Relaxed surfaces of SnMnNi2 (Fm-3m)

Miller indices refer to the conventional cell with roughly a = 6.0 Å. A slab's termination, or an adsorbate's site, needn't be the most stable one. Unless it was free, the lattice is the bulk crystal's, which may come from another functional.

A (110) slab (4 Mn, 8 Ni and 4 Sn atoms, net moment 17.7 μB), relaxed in RPBE:
16
Lattice="4.3284 0 0 0 6.1213 0 0 0 20.7727" pbc="T T F"
Sn 0 0 6.846
Mn 0 3.061 7.157
Ni 2.164 1.425 7.341
Ni 2.164 4.696 7.341
Ni 0 1.443 9.191
Ni 0 4.678 9.191
Sn 2.164 3.061 9.341
Mn 2.164 0 9.413
Sn 0 0 11.431
Mn 0 3.061 11.36
Ni 2.164 1.618 11.581
Ni 2.164 4.504 11.581
Ni 0 1.636 13.432
Ni 0 4.486 13.432
Mn 2.164 0 13.615
Sn 2.164 3.061 13.927

A (110) slab with C added as an adsorbate (1 C, 8 Mn, 16 Ni and 8 Sn atoms, net moment 34.6 μB), relaxed in RPBE with the first 16 atoms held:
33
Lattice="4.3284 6.1213 0 -4.3284 6.1213 0 0 0 20.7727" pbc="T T F"
Sn 0 0 5.596
Sn 0 6.121 5.596
Mn 0 3.061 5.907
Mn 0 9.182 5.907
Ni -2.164 4.696 6.091
Ni 2.164 4.696 6.091
Ni -2.164 7.546 6.091
Ni 2.164 7.546 6.091
Ni 0 1.443 7.941
Ni 0 4.678 7.941
Ni 0 7.564 7.941
Ni 0 10.8 7.941
Sn -2.164 3.061 8.091
Sn 2.164 3.061 8.091
Mn -2.164 6.121 8.163
Mn 2.164 6.121 8.163
Mn 0 3.019 10.117
Sn 0 6.121 10.147
Mn 0 9.224 10.117
Sn 0 0 10.191
Ni -2.141 4.524 10.346
Ni 2.141 4.524 10.346
Ni -2.141 7.719 10.346
Ni 2.141 7.719 10.346
Ni 0 1.565 12.212
Ni 0 10.677 12.212
Ni 0 4.344 12.286
Ni 0 7.898 12.286
Mn -1.998 6.121 12.45
Mn 1.998 6.121 12.45
Sn -2.164 3.061 12.665
Sn 2.164 3.061 12.665
C 0 6.121 12.78

A (110) slab with O added as an adsorbate (8 Mn, 16 Ni, 1 O and 8 Sn atoms, net moment 36.1 μB), relaxed in RPBE with the first 16 atoms held:
33
Lattice="4.3284 6.1213 0 -4.3284 6.1213 0 0 0 20.7727" pbc="T T F"
Sn 0 0 5.596
Sn 0 6.121 5.596
Mn 0 3.061 5.907
Mn 0 9.182 5.907
Ni -2.164 4.696 6.091
Ni 2.164 4.696 6.091
Ni -2.164 7.546 6.091
Ni 2.164 7.546 6.091
Ni 0 1.443 7.941
Ni 0 4.678 7.941
Ni 0 7.564 7.941
Ni 0 10.8 7.941
Sn -2.164 3.061 8.091
Sn 2.164 3.061 8.091
Mn -2.164 6.121 8.163
Mn 2.164 6.121 8.163
Mn -0.015 3.02 10.123
Sn -0.016 6.121 10.13
Mn -0.015 9.223 10.123
Sn 4.313 6.121 10.209
Ni -2.159 4.544 10.349
Ni -2.159 7.699 10.349
Ni 2.121 4.545 10.352
Ni 2.121 7.698 10.352
Ni -0.034 1.586 12.221
Ni -0.032 4.375 12.198
Ni -0.032 7.867 12.198
Ni -0.034 10.656 12.221
Mn -2.011 6.121 12.53
Mn 1.948 6.121 12.534
Sn 2.131 3.059 12.661
Sn 2.131 9.183 12.661
O -0.035 6.121 13.161

A (110) slab (8 Mn, 16 Ni and 8 Sn atoms, net moment 36.2 μB), relaxed in RPBE with the first 16 atoms held:
32
Lattice="4.3284 6.1213 0 -4.3284 6.1213 0 0 0 20.7727" pbc="T T F"
Sn 0 0 5.596
Sn 0 6.121 5.596
Mn 0 3.061 5.907
Mn 0 9.182 5.907
Ni -2.164 4.696 6.091
Ni 2.164 4.696 6.091
Ni -2.164 7.546 6.091
Ni 2.164 7.546 6.091
Ni 0 1.443 7.941
Ni 0 4.678 7.941
Ni 0 7.564 7.941
Ni 0 10.8 7.941
Sn -2.164 3.061 8.091
Sn 2.164 3.061 8.091
Mn -2.164 6.121 8.163
Mn 2.164 6.121 8.163
Mn -0.006 3.06 10.109
Mn -0.006 9.183 10.109
Sn -0.006 6.121 10.19
Sn 4.322 6.121 10.187
Ni -2.17 4.497 10.34
Ni 2.156 4.496 10.34
Ni -2.17 7.746 10.34
Ni 2.156 7.746 10.34
Ni -0.011 1.644 12.184
Ni -0.011 4.475 12.187
Ni -0.011 7.767 12.187
Ni -0.011 10.599 12.184
Mn -2.176 6.121 12.372
Mn 2.155 6.121 12.372
Sn 2.153 3.061 12.693
Sn 2.153 9.182 12.693
